Relaxed surfaces of Fe2RhBO6 (P21/c)

Miller indices refer to the conventional cell with roughly a = 8.6 Å, b = 4.5 Å, c = 10.1 Å, beta = 90.1°. A slab's termination, or an adsorbate's site, needn't be the most stable one. Unless it was free, the lattice is the bulk crystal's, which may come from another functional.

A (001) slab (16 B, 32 Fe, 96 O and 16 Rh atoms), relaxed in r2SCAN+U with the first 56 atoms held:
160
Lattice="8.968 0 0 0 17.1207 0 0 0 23.8084" pbc="T T F"
O 5.535 13.553 5.95
O 1.052 4.993 5.95
O 5.536 4.993 5.95
O 1.197 7.989 5.966
O 5.69 7.989 5.965
O 1.053 13.553 5.95
O 1.203 16.549 5.966
O 5.684 16.549 5.966
O 1.217 2.214 6.509
O 5.702 2.214 6.509
O 1.219 10.775 6.509
O 5.7 10.774 6.508
Fe 1.92 6.439 6.582
Fe 6.408 6.436 6.582
Fe 1.923 14.998 6.583
Fe 6.405 14.998 6.582
Fe 0.165 0.551 6.892
Fe 4.648 0.553 6.893
Fe 0.162 9.114 6.894
Fe 4.65 9.11 6.892
Rh 0.03 3.765 6.981
Rh 4.513 3.765 6.981
Rh 0.03 12.326 6.981
Rh 4.513 12.325 6.981
O 3.433 5.363 7.687
O 7.917 5.364 7.688
O 3.433 13.924 7.688
O 7.917 13.924 7.686
B 1.881 2.178 7.811
O 3.306 2.18 7.842
B 6.365 2.179 7.812
O 7.79 2.181 7.844
O 3.511 7.725 7.798
O 7.996 7.726 7.803
B 1.881 10.739 7.812
O 3.306 10.741 7.845
B 6.364 10.738 7.811
O 7.79 10.739 7.841
O 3.512 16.286 7.802
O 7.996 16.286 7.8
O 1.049 6.493 8.422
B 4.091 6.512 8.412
O 5.533 6.493 8.421
B 8.575 6.513 8.414
O 1.049 15.053 8.422
B 4.091 15.073 8.414
O 5.533 15.054 8.422
B 8.575 15.073 8.413
O 1.249 1.009 8.532
O 5.733 1.01 8.533
O 1.249 9.57 8.533
O 5.733 9.569 8.532
O 5.649 11.932 8.55
O 1.165 3.372 8.55
O 5.649 3.372 8.55
O 1.164 11.933 8.551
Rh 2.199 4.962 9.301
Rh 6.683 4.962 9.301
Rh 2.199 13.522 9.302
Rh 6.683 13.522 9.301
Fe 2.234 8.085 9.352
Fe 6.718 8.084 9.352
Fe 2.234 16.645 9.352
Fe 6.718 16.645 9.352
Fe 4.313 2.189 9.762
Fe 8.797 2.189 9.762
O 7.975 6.45 9.808
O 3.491 6.45 9.806
Fe 4.312 10.749 9.762
Fe 8.797 10.749 9.763
O 3.491 15.01 9.808
O 7.975 15.01 9.806
O 3.301 3.673 10.3
O 7.785 3.673 10.301
O 3.301 12.234 10.301
O 7.785 12.233 10.3
O 3.296 0.745 10.374
O 7.781 0.745 10.374
O 3.297 9.305 10.374
O 7.78 9.306 10.374
O 1.183 7.816 10.936
O 5.668 7.815 10.937
O 1.183 16.376 10.937
O 5.668 16.377 10.936
O 1.179 4.888 11.01
O 5.663 4.887 11.01
O 1.179 13.448 11.01
O 5.664 13.448 11.009
O 0.989 2.111 11.504
O 5.473 2.111 11.503
Fe 0.167 6.373 11.549
Fe 4.651 6.372 11.548
O 0.989 10.672 11.503
O 5.473 10.671 11.503
Fe 0.167 14.933 11.548
Fe 4.652 14.933 11.548
Fe 2.246 0.476 11.958
Fe 6.73 0.477 11.958
Rh 2.281 3.6 12.009
Rh 6.765 3.599 12.009
Fe 2.246 9.037 11.958
Fe 6.73 9.037 11.958
Rh 2.281 12.16 12.009
Rh 6.765 12.16 12.009
O 3.315 5.189 12.76
O 7.799 5.189 12.76
O 3.231 7.552 12.778
O 7.714 7.551 12.778
O 3.316 13.75 12.76
O 7.799 13.75 12.76
O 3.231 16.112 12.778
O 7.715 16.112 12.778
B 0.389 2.049 12.897
B 4.873 2.048 12.897
O 3.431 2.068 12.888
O 7.915 2.068 12.888
B 0.388 10.609 12.897
O 3.431 10.628 12.888
B 4.873 10.609 12.897
O 7.915 10.628 12.889
O 0.968 0.836 13.51
O 5.452 0.835 13.509
O 1.174 6.38 13.467
B 2.599 6.383 13.499
O 5.657 6.379 13.467
B 7.083 6.382 13.499
O 0.968 9.395 13.509
O 5.452 9.396 13.509
O 1.174 14.942 13.467
B 2.599 14.943 13.499
O 5.658 14.941 13.467
B 7.083 14.943 13.499
O 1.047 3.197 13.623
O 5.531 3.197 13.623
O 1.047 11.757 13.624
O 5.531 11.758 13.623
Rh 4.451 4.796 14.329
Rh 8.934 4.796 14.329
Rh 4.45 13.356 14.33
Rh 8.934 13.356 14.33
Fe 4.316 8.009 14.418
Fe 8.799 8.01 14.417
Fe 4.316 16.569 14.417
Fe 8.8 16.57 14.417
Fe 2.558 2.124 14.728
Fe 7.042 2.124 14.728
Fe 2.558 10.684 14.728
Fe 7.041 10.685 14.728
O 3.263 6.348 14.801
O 7.746 6.347 14.802
O 3.262 14.908 14.802
O 7.747 14.908 14.801
O 3.279 0.573 15.344
O 7.762 0.573 15.344
O 3.278 9.133 15.344
O 7.761 9.133 15.344
O 3.428 3.569 15.36
O 7.912 3.569 15.361
O 3.428 12.129 15.361
O 7.912 12.129 15.361
